Relaxed structures: Pm-3m LiTl(111) on I4/mmm WSi2(101)

4 cells of LiTl(111) on 6 of WSi2(101), with [1-21] along [10-1]; the film is strained by +0.3% and −0.9% in the plane and +0.3% along its normal. The learned potential PET-MAD placed the film on the substrate, for up to three pairs of terminations. DFT then relaxed up to 6 Å on each side of the interface, with the rest of the substrate held and the rest of the film rigid, and the same atoms of each slab alone.

The interface (24 Li, 48 Si, 24 Tl and 24 W atoms), relaxed in r2SCAN+rVV10:
120
Lattice="0 8.4275 0 -9.6108 0 0 0 0 35.84" pbc="T T F"
Si -8.005 3.053 6.664
Si -4.802 3.053 6.664
Si -1.598 3.053 6.664
Si -9.607 7.267 6.664
Si -6.404 7.267 6.664
Si -3.2 7.267 6.664
W -8.007 0.613 7.609
W -4.803 0.613 7.609
W -1.599 0.613 7.609
W -9.608 4.827 7.609
W -6.405 4.827 7.609
W -3.201 4.827 7.609
Si -9.608 2.4 8.505
Si -6.405 2.4 8.505
Si -3.201 2.4 8.505
Si -8.006 6.614 8.505
Si -4.803 6.614 8.505
Si -1.599 6.614 8.505
Si -8.007 4.21 9.496
Si -4.804 4.21 9.496
Si -1.6 4.21 9.496
Si -9.609 8.424 9.496
Si -6.405 8.424 9.496
Si -3.202 8.424 9.496
W -8.009 1.793 10.527
W -4.805 1.793 10.527
W -1.602 1.793 10.527
W -6.407 6.007 10.527
W -3.203 6.007 10.527
W 0 6.007 10.527
Si -6.406 3.591 11.487
Si -3.203 3.591 11.487
Si 0.001 3.591 11.487
Si -8.008 7.804 11.487
Si -4.805 7.804 11.487
Si -1.601 7.804 11.487
Si -6.397 1.194 12.489
Si -3.209 1.191 12.494
Si -0.005 1.194 12.481
Si -8.003 5.408 12.481
Si -4.8 5.405 12.494
Si -1.611 5.408 12.488
W -8.003 2.994 13.435
W -1.615 2.994 13.447
W -6.394 7.207 13.448
W -0.005 7.207 13.434
W -4.8 2.991 13.461
W -3.208 7.205 13.46
Si -7.995 0.582 14.445
Si -0.013 4.796 14.445
Si -4.797 0.573 14.499
Si -1.623 0.574 14.472
Si -6.387 4.787 14.474
Si -3.213 4.787 14.497
Si -0.024 2.384 15.408
Si -7.985 6.597 15.41
Si -6.394 2.373 15.485
Si -3.205 2.377 15.542
Si -4.803 6.591 15.542
Si -1.615 6.586 15.482
W -8.03 4.165 16.309
W -9.592 8.379 16.303
W -4.821 4.164 16.397
W -1.574 4.17 16.367
W -6.436 8.384 16.37
W -3.187 8.377 16.398
Si -8.112 1.762 17.238
Si -9.513 5.981 17.238
Si -4.847 1.687 17.416
Si -1.491 1.685 17.359
Si -6.512 5.899 17.357
Si -3.158 5.902 17.414
Li -3.127 3.441 18.59
Li -4.885 7.651 18.588
Li -6.831 3.4 18.651
Li -1.147 7.624 18.667
Tl -0.553 4.425 19.339
Tl -7.413 0.286 19.384
Tl -2.963 0.838 19.661
Tl -5.047 5.061 19.669
Li -7.816 5.981 19.973
Li -0.214 1.743 20.053
Li -5.247 2.072 20.488
Li -2.73 6.268 20.474
Tl -7.625 3.378 21.469
Tl -2.809 3.398 21.538
Tl -5.175 7.617 21.537
Tl -0.346 7.578 21.475
Li -7.579 0.568 22.246
Li -0.4 4.77 22.207
Li -2.77 0.569 22.463
Li -5.201 4.788 22.474
Tl -0.361 1.942 23.232
Tl -7.621 6.155 23.226
Tl -5.208 2.002 23.367
Tl -2.761 6.21 23.364
Li -7.592 3.369 24.41
Li -2.787 3.369 24.41
Li -5.189 7.583 24.41
Li -0.384 7.583 24.41
Tl -7.593 0.559 25.454
Tl -2.788 0.559 25.454
Tl -5.191 4.773 25.454
Tl -0.385 4.773 25.454
Li -5.193 1.975 26.293
Li -0.388 1.975 26.293
Li -7.596 6.188 26.293
Li -2.79 6.188 26.293
Tl -7.595 3.38 27.502
Tl -2.79 3.38 27.502
Tl -5.193 7.594 27.502
Tl -0.387 7.594 27.502
Li -7.591 0.578 28.267
Li -2.785 0.578 28.267
Li -5.188 4.792 28.267
Li -0.383 4.792 28.267
Tl -5.189 1.992 29.27
Tl -0.384 1.992 29.27
Tl -7.592 6.206 29.27
Tl -2.787 6.206 29.27

The strained slab of Pm-3m LiTl(111) alone (24 Li and 24 Tl atoms), relaxed in r2SCAN+rVV10:
48
Lattice="0 8.4275 0 -9.6108 0 0 0 0 24" pbc="T T F"
Li -7.595 3.31 6.629
Li -2.795 3.313 6.629
Li -5.205 7.53 6.627
Li -0.384 7.526 6.629
Tl -7.595 0.529 7.584
Tl -2.792 0.528 7.577
Tl -5.194 4.747 7.58
Tl -0.388 4.741 7.579
Li -2.788 6.171 8.449
Li -5.191 1.96 8.457
Li -0.386 1.955 8.455
Li -7.597 6.17 8.456
Tl -7.593 3.374 9.476
Tl -2.785 3.375 9.475
Tl -5.189 7.587 9.476
Tl -0.386 7.588 9.475
Li -7.594 0.568 10.509
Li -2.785 0.568 10.507
Li -5.188 4.775 10.508
Li -0.38 4.782 10.509
Tl -5.189 1.97 11.386
Tl -0.384 1.975 11.387
Tl -7.589 6.189 11.386
Tl -2.786 6.187 11.382
Li -7.589 3.374 12.488
Li -2.784 3.374 12.488
Li -5.187 7.588 12.488
Li -0.381 7.588 12.488
Tl -7.591 0.564 13.531
Tl -2.785 0.564 13.531
Tl -5.188 4.778 13.531
Tl -0.383 4.778 13.531
Li -5.19 1.98 14.371
Li -0.385 1.98 14.371
Li -7.593 6.194 14.371
Li -2.788 6.194 14.371
Tl -7.593 3.385 15.579
Tl -2.787 3.385 15.579
Tl -5.19 7.599 15.579
Tl -0.385 7.599 15.579
Li -7.588 0.583 16.345
Li -2.783 0.583 16.345
Li -5.185 4.797 16.345
Li -0.38 4.797 16.345
Tl -5.187 1.997 17.348
Tl -0.381 1.997 17.348
Tl -7.589 6.211 17.348
Tl -2.784 6.211 17.348

The interface (24 Li, 48 Si, 24 Tl and 24 W atoms), relaxed in r2SCAN+rVV10:
120
Lattice="0 8.4275 0 -9.6108 0 0 0 0 38.4" pbc="T T F"
Si -8.005 3.053 7.67
Si -4.802 3.053 7.67
Si -1.598 3.053 7.67
Si -9.607 7.267 7.67
Si -6.404 7.267 7.67
Si -3.2 7.267 7.67
W -8.007 0.613 8.615
W -4.803 0.613 8.615
W -1.599 0.613 8.615
W -9.608 4.827 8.615
W -6.405 4.827 8.615
W -3.201 4.827 8.615
Si -9.608 2.4 9.511
Si -6.405 2.4 9.511
Si -3.201 2.4 9.511
Si -8.006 6.614 9.511
Si -4.803 6.614 9.511
Si -1.599 6.614 9.511
Si -8.007 4.21 10.503
Si -4.804 4.21 10.503
Si -1.6 4.21 10.503
Si -9.609 8.424 10.503
Si -6.405 8.424 10.503
Si -3.202 8.424 10.503
W -8.009 1.793 11.533
W -4.805 1.793 11.533
W -1.602 1.793 11.533
W -6.407 6.007 11.533
W -3.203 6.007 11.533
W 0 6.007 11.533
Si -6.406 3.591 12.493
Si -3.203 3.591 12.493
Si 0.001 3.591 12.493
Si -8.008 7.804 12.493
Si -4.805 7.804 12.493
Si -1.601 7.804 12.493
Si -6.409 1.195 13.489
Si -3.201 1.195 13.489
Si 0.001 1.195 13.492
Si -8.01 5.407 13.489
Si -4.805 5.408 13.484
Si -1.6 5.407 13.489
W -8.011 2.994 14.459
W -4.805 2.996 14.457
W -1.599 2.994 14.46
W -6.409 7.212 14.453
W -3.2 7.212 14.454
W 0.001 7.209 14.458
Si -8.017 0.582 15.479
Si -4.805 0.584 15.472
Si -1.593 0.582 15.48
Si -6.411 4.791 15.468
Si -3.198 4.791 15.468
Si 0.001 4.791 15.473
Si -4.805 6.598 16.415
Si -6.401 2.382 16.458
Si -3.208 2.382 16.459
Si 0.001 2.388 16.498
Si -8.01 6.599 16.465
Si -1.6 6.599 16.465
W -7.991 4.182 17.373
W -4.805 4.171 17.368
W -1.617 4.182 17.373
W -6.392 8.383 17.367
W -3.218 8.383 17.368
W 0.001 8.367 17.379
Si -7.973 1.698 18.323
Si -1.636 1.697 18.323
Si -9.61 5.939 18.299
Si -6.351 5.967 18.256
Si -3.258 5.966 18.256
Si -4.805 1.753 18.351
Li -9.602 3.715 19.682
Li -7.915 7.404 19.841
Li -1.694 7.41 19.838
Tl -6.81 3.849 20.139
Tl -2.779 3.854 20.146
Tl -4.804 7.859 20.139
Tl -9.607 1.103 20.569
Li -4.797 2.27 21.19
Tl -9.609 5.505 21.98
Tl -4.8 5.407 22.163
Tl -7.105 0.959 22.25
Tl -2.495 0.958 22.253
Li -7.18 3.895 22.961
Li -2.423 3.894 22.968
Li -4.8 8.131 23.1
Li -9.605 8.168 23.093
Tl -9.605 2.611 23.849
Tl -7.249 6.695 23.997
Tl -2.35 6.696 23.999
Tl -4.802 2.559 24.117
Li -9.605 5.333 25
Li -7.251 1.141 25.108
Li -2.349 1.142 25.109
Li -4.799 5.391 25.071
Tl -7.203 3.954 26.036
Tl -2.397 3.954 26.036
Tl -9.605 8.168 26.036
Tl -4.8 8.168 26.036
Li -9.607 2.539 26.975
Li -4.802 2.539 26.975
Li -7.205 6.753 26.975
Li -2.399 6.753 26.975
Tl -7.206 1.131 28.015
Tl -2.4 1.131 28.015
Tl -9.608 5.345 28.015
Tl -4.803 5.345 28.015
Li -7.204 3.936 29.017
Li -2.398 3.936 29.017
Li -9.606 8.149 29.017
Li -4.801 8.149 29.017
Tl -9.608 2.526 29.93
Tl -4.803 2.526 29.93
Tl -7.206 6.74 29.93
Tl -2.4 6.74 29.93
Li -7.209 1.11 30.833
Li -2.404 1.11 30.833
Li -4.807 5.323 30.833
Li -0.001 5.323 30.833

The strained slab of Pm-3m LiTl(111) alone (24 Li and 24 Tl atoms), relaxed in r2SCAN+rVV10:
48
Lattice="0 8.4275 0 -9.6108 0 0 0 0 24" pbc="T T F"
Tl -7.213 4.001 6.687
Tl -2.394 3.974 6.702
Tl -4.797 8.196 6.691
Tl -0.002 8.181 6.696
Li -9.605 2.56 7.571
Li -4.806 2.568 7.571
Li -7.203 6.787 7.591
Li -2.401 6.774 7.57
Tl -7.205 1.185 8.381
Tl -2.399 1.174 8.408
Tl -9.609 5.387 8.417
Tl -4.801 5.391 8.394
Li -7.197 4.007 9.617
Li -2.404 4.017 9.628
Li -9.599 8.233 9.622
Li -4.81 8.222 9.618
Tl -9.607 2.586 10.415
Tl -4.798 2.575 10.417
Tl -7.207 6.79 10.428
Tl -2.397 6.803 10.414
Li -7.203 1.18 11.492
Li -2.394 1.181 11.502
Li -9.609 5.393 11.507
Li -4.795 5.391 11.496
Tl -7.201 3.985 12.558
Tl -2.395 3.985 12.558
Tl -9.603 8.199 12.558
Tl -4.798 8.199 12.558
Li -9.605 2.57 13.496
Li -4.8 2.57 13.496
Li -7.203 6.784 13.496
Li -2.397 6.784 13.496
Tl -7.204 1.162 14.537
Tl -2.398 1.162 14.537
Tl -9.606 5.376 14.537
Tl -4.801 5.376 14.537
Li -7.201 3.967 15.539
Li -2.396 3.967 15.539
Li -9.604 8.18 15.539
Li -4.799 8.18 15.539
Tl -9.606 2.557 16.452
Tl -4.801 2.557 16.452
Tl -7.204 6.771 16.452
Tl -2.398 6.771 16.452
Li -7.207 1.141 17.355
Li -2.402 1.141 17.355
Li -4.805 5.354 17.355
Li 0.001 5.354 17.355
